Relaxed structures from a DFT study of Mn at the coincidence interface of Cu(111) with C-terminated 3C-SiC(-1-1-1)

They can include metastable forms and reference structures, such as a clean host or a free molecule. Learned potentials proposed many of the starting structures, and made any amorphous part.

A slab (C36Cu91MnSi36, net moment 1.6 μB), relaxed in r2SCAN with the first 31 atoms held:
164
Lattice="8.8487 2.1895 0 -6.3205 6.5684 0 0 0 35.66" pbc="T T F"
C 0.001 0 13.914
C 5.888 1.47 13.917
C -2.095 2.189 13.915
C 0.859 2.925 13.917
C 3.794 3.649 13.915
C -1.263 5.109 13.92
C 1.683 5.848 13.915
C 4.634 6.553 13.917
C -3.376 7.29 13.915
Si -0.4 1.71 14.564
Si 2.542 2.425 14.586
Si 5.479 3.177 14.586
Si -2.523 3.885 14.578
Si 0.427 4.629 14.578
Si 3.36 5.345 14.586
Si -4.638 6.062 14.564
Si -1.692 6.812 14.578
Si 1.25 7.555 14.564
Cu 0.001 0 16.609
Cu 1.297 2.202 16.744
Cu 6.296 2.211 16.744
Cu 3.789 6.535 16.744
Cu -1.202 2.198 16.786
Cu 3.759 2.184 16.779
Cu 2.542 4.412 16.779
Cu 5.08 4.352 16.779
Cu -3.814 6.511 16.786
Cu 1.227 6.617 16.786
Cu -2.509 4.326 16.877
Cu 0.038 4.421 16.877
Cu -1.317 6.58 16.877
Mn -2.947 5.595 5.079
C -4.167 4.422 6.34
C -1.322 5.126 6.34
C -3.355 7.238 6.339
C -2.108 2.198 6.538
C 0.843 2.918 6.477
C 3.796 3.648 6.477
C 1.687 5.841 6.477
C -6.31 6.566 6.538
C -0.427 8.021 6.538
Si -0.417 1.706 6.946
Si 2.542 2.38 6.856
Si 5.475 3.163 6.946
Si 0.371 4.638 6.857
Si 3.412 5.39 6.856
Si 1.266 7.538 6.946
Si -2.528 3.901 7.012
Si -4.625 6.08 7.011
Si -1.691 6.806 7.012
C 2.532 2.422 8.832
C 0.411 4.627 8.832
C 3.382 5.361 8.832
C -0.418 1.705 8.889
C 5.476 3.162 8.89
C -2.527 3.895 8.909
C -4.629 6.081 8.908
C -1.688 6.809 8.909
C 1.266 7.539 8.889
Si 2.108 4.137 9.434
Si 1.273 1.221 9.492
Si 4.205 1.946 9.494
Si 7.165 2.676 9.495
Si -0.835 3.414 9.494
Si 5.052 4.869 9.494
Si -2.948 5.594 9.527
Si 0 6.318 9.494
Si 2.955 7.048 9.492
C 1.268 1.22 11.393
C 4.208 1.948 11.395
C 7.165 2.676 11.393
C -0.833 3.409 11.395
C 2.11 4.139 11.362
C 5.056 4.863 11.395
C -2.949 5.591 11.413
C 0.001 6.325 11.395
C 2.95 7.051 11.393
Si 5.896 1.463 12.016
Si -2.1 2.192 12.016
Si 0.854 2.924 12.012
Si 3.788 3.651 12.013
Si -1.26 5.108 12.028
Si 1.685 5.838 12.012
Si -6.317 6.568 12.008
Si 4.633 6.562 12.023
Si -3.372 7.295 12.022
Cu 0.017 1.449 18.832
Cu -5.07 5.825 18.832
Cu 1.263 8.043 18.832
Cu 2.539 1.444 18.87
Cu 5.059 1.476 18.89
Cu -1.25 3.642 18.9
Cu 1.282 3.634 18.89
Cu 3.793 3.645 18.888
Cu 6.326 3.659 18.87
Cu -2.536 5.824 18.9
Cu -0.003 5.848 18.901
Cu 2.515 5.833 18.87
Cu 5.039 5.826 18.889
Cu 1.262 0.716 20.915
Cu -2.532 2.914 20.944
Cu 0.008 2.903 20.937
Cu 2.535 2.903 20.944
Cu 5.059 2.921 20.945
Cu 7.589 2.916 20.917
Cu -3.807 5.098 20.936
Cu 1.263 5.098 20.945
Cu 3.78 5.099 20.944
Cu -2.527 7.291 20.944
Cu 0.002 7.302 20.939
Cu 2.521 7.295 20.916
Cu -1.265 5.101 20.952
Cu -1.268 2.176 22.996
Cu 1.261 2.17 22.997
Cu 3.792 2.175 23.005
Cu 6.32 2.182 22.998
Cu -2.538 4.368 23.001
Cu -0.006 4.363 23.001
Cu 2.52 4.361 23.005
Cu 5.049 4.37 23.005
Cu -3.8 6.555 22.996
Cu -1.266 6.558 23.001
Cu 1.259 6.557 22.996
Cu 3.779 6.556 22.997
Cu 2.523 8.745 22.991
Cu -0.008 1.444 25.063
Cu 2.521 1.445 25.065
Cu 5.051 1.446 25.065
Cu -1.274 3.634 25.064
Cu 1.253 3.631 25.065
Cu 3.783 3.635 25.066
Cu 6.312 3.636 25.064
Cu -5.066 5.824 25.062
Cu -2.537 5.826 25.064
Cu -0.008 5.823 25.064
Cu 2.518 5.823 25.064
Cu 5.045 5.827 25.064
Cu 1.257 8.014 25.063
Cu 1.253 0.708 27.12
Cu -2.542 2.899 27.121
Cu -0.014 2.896 27.121
Cu 2.515 2.898 27.121
Cu 5.044 2.898 27.121
Cu 7.572 2.898 27.119
Cu -3.803 5.089 27.122
Cu -1.276 5.087 27.122
Cu 1.252 5.085 27.122
Cu 3.78 5.089 27.121
Cu -2.538 7.278 27.122
Cu -0.01 7.276 27.122
Cu 2.516 7.277 27.12
Cu -1.278 2.166 29.163
Cu 1.251 2.166 29.163
Cu 3.779 2.166 29.163
Cu 6.308 2.165 29.162
Cu -2.54 4.356 29.164
Cu -0.013 4.355 29.165
Cu 2.516 4.356 29.163
Cu 5.043 4.355 29.163
Cu -3.804 6.546 29.163
Cu -1.275 6.544 29.165
Cu 1.253 6.544 29.164
Cu 3.781 6.546 29.163
Cu 2.516 8.735 29.162

A slab (C36Cu90MnSi36, net moment 1.6 μB), relaxed in r2SCAN with the first 31 atoms held:
163
Lattice="8.8487 2.1895 0 -6.3205 6.5684 0 0 0 35.66" pbc="T T F"
C 0.001 0 13.914
C 5.888 1.47 13.917
C -2.095 2.189 13.915
C 0.859 2.925 13.917
C 3.794 3.649 13.915
C -1.263 5.109 13.92
C 1.683 5.848 13.915
C 4.634 6.553 13.917
C -3.376 7.29 13.915
Si -0.4 1.71 14.564
Si 2.542 2.425 14.586
Si 5.479 3.177 14.586
Si -2.523 3.885 14.578
Si 0.427 4.629 14.578
Si 3.36 5.345 14.586
Si -4.638 6.062 14.564
Si -1.692 6.812 14.578
Si 1.25 7.555 14.564
Cu 0.001 0 16.609
Cu 1.297 2.202 16.744
Cu 6.296 2.211 16.744
Cu 3.789 6.535 16.744
Cu -1.202 2.198 16.786
Cu 3.759 2.184 16.779
Cu 2.542 4.412 16.779
Cu 5.08 4.352 16.779
Cu -3.814 6.511 16.786
Cu 1.227 6.617 16.786
Cu -2.509 4.326 16.877
Cu 0.038 4.421 16.877
Cu -1.317 6.58 16.877
Mn 4.215 1.946 5.08
C 2.995 0.773 6.339
C 5.84 1.476 6.339
C 3.808 3.589 6.339
C 0.001 0.002 6.477
C 0.852 2.917 6.538
C -4.21 4.379 6.477
C 6.736 4.372 6.538
C -1.265 5.118 6.539
C 1.686 5.837 6.477
Si -0.419 1.7 6.946
Si -2.53 3.893 6.947
Si 0.425 4.625 6.947
Si 3.386 5.299 6.856
Si -4.594 6.12 6.856
Si 1.213 7.557 6.856
Si 2.537 2.431 7.011
Si 5.472 3.156 7.011
Si -1.687 6.82 7.012
C 3.376 5.34 8.832
C -4.625 6.09 8.831
C 1.253 7.545 8.831
C -0.42 1.701 8.889
C 2.533 2.433 8.909
C 5.476 3.159 8.909
C -2.528 3.892 8.89
C 0.425 4.625 8.89
C -1.686 6.815 8.909
Si 2.951 7.055 9.432
Si 1.269 1.209 9.492
Si 4.213 1.946 9.526
Si 7.165 2.668 9.492
Si -0.84 3.407 9.497
Si 2.116 4.142 9.494
Si 5.05 4.865 9.494
Si -2.956 5.598 9.495
Si 0.004 6.334 9.495
C 1.265 1.212 11.393
C 4.211 1.945 11.413
C 7.167 2.673 11.393
C -0.837 3.407 11.396
C 2.111 4.143 11.395
C 5.057 4.865 11.395
C -2.954 5.591 11.395
C 0.002 6.331 11.395
C 2.951 7.055 11.361
Si 5.899 1.464 12.023
Si -2.101 2.189 12.016
Si 0.852 2.92 12.016
Si 3.793 3.651 12.023
Si -1.263 5.111 12.021
Si 1.687 5.847 12.012
Si 4.629 6.565 12.013
Si -3.373 7.291 12.022
Si 2.531 8.752 12.005
Cu 0.018 1.45 18.832
Cu -5.069 5.825 18.831
Cu 1.264 8.043 18.832
Cu 2.539 1.444 18.87
Cu 5.06 1.478 18.89
Cu -1.25 3.643 18.9
Cu 1.282 3.634 18.891
Cu 3.793 3.646 18.887
Cu 6.326 3.661 18.871
Cu -2.535 5.825 18.901
Cu -0.003 5.848 18.902
Cu 2.515 5.833 18.87
Cu 5.039 5.827 18.889
Cu 1.262 0.715 20.915
Cu -2.533 2.914 20.945
Cu 0.007 2.902 20.938
Cu 2.535 2.901 20.945
Cu 5.058 2.921 20.945
Cu 7.587 2.915 20.916
Cu -3.805 5.099 20.936
Cu 1.264 5.096 20.945
Cu 3.781 5.098 20.943
Cu -2.525 7.292 20.945
Cu 0.003 7.302 20.938
Cu 2.521 7.294 20.916
Cu -1.264 5.101 20.954
Cu -1.269 2.176 22.997
Cu 1.263 2.169 22.998
Cu 3.793 2.177 23.012
Cu 6.317 2.182 22.997
Cu -2.537 4.371 23.002
Cu -0.004 4.362 23.002
Cu 2.522 4.359 23.004
Cu 5.047 4.371 23.006
Cu -3.798 6.558 22.996
Cu -1.264 6.56 23.002
Cu 1.26 6.556 22.993
Cu 3.781 6.557 22.993
Cu 2.522 8.745 22.988
Cu -0.009 1.441 25.06
Cu 2.525 1.445 25.075
Cu 5.05 1.446 25.075
Cu -1.273 3.633 25.062
Cu 1.26 3.626 25.063
Cu 3.784 3.631 25.076
Cu 6.305 3.633 25.061
Cu -5.065 5.827 25.055
Cu -2.535 5.833 25.063
Cu -0.004 5.822 25.062
Cu 2.521 5.821 25.056
Cu 5.046 5.829 25.062
Cu 1.255 8.012 25.055
Cu 1.261 0.712 27.118
Cu -2.539 2.895 27.11
Cu -0.01 2.899 27.111
Cu 7.57 2.898 27.105
Cu -3.799 5.091 27.107
Cu -1.278 5.087 27.112
Cu 1.255 5.08 27.108
Cu 3.783 5.08 27.118
Cu -0.016 7.278 27.12
Cu 2.518 7.276 27.105
Cu 2.537 2.885 27.157
Cu 5.027 2.886 27.155
Cu -2.536 7.3 27.158
Cu 1.228 2.165 29.13
Cu 6.334 2.163 29.128
Cu 2.507 4.378 29.131
Cu 5.056 4.377 29.131
Cu -3.816 6.526 29.13
Cu -1.259 6.522 29.133
Cu -1.285 2.165 29.158
Cu -0.006 4.346 29.161
Cu -2.535 4.363 29.16
Cu 1.252 6.549 29.158
Cu 3.779 6.54 29.157
Cu 2.524 8.734 29.156
